Relaxed crystal structures

TmRh3C (Pm-3m), relaxed in r2SCAN:
{"group": "Pm-3m", "cell": {"a": 4.122}, "sites": [["Tm", "1a", 0, 0, 0], ["Rh", "3c", 0, 0.5, 0.5], ["C", "1b", 0.5, 0.5, 0.5]]}

Nd3InC (Pm-3m), relaxed in r2SCAN:
{"group": "Pm-3m", "cell": {"a": 5.132}, "sites": [["Nd", "3c", 0, 0.5, 0.5], ["In", "1a", 0, 0, 0], ["C", "1b", 0.5, 0.5, 0.5]]}
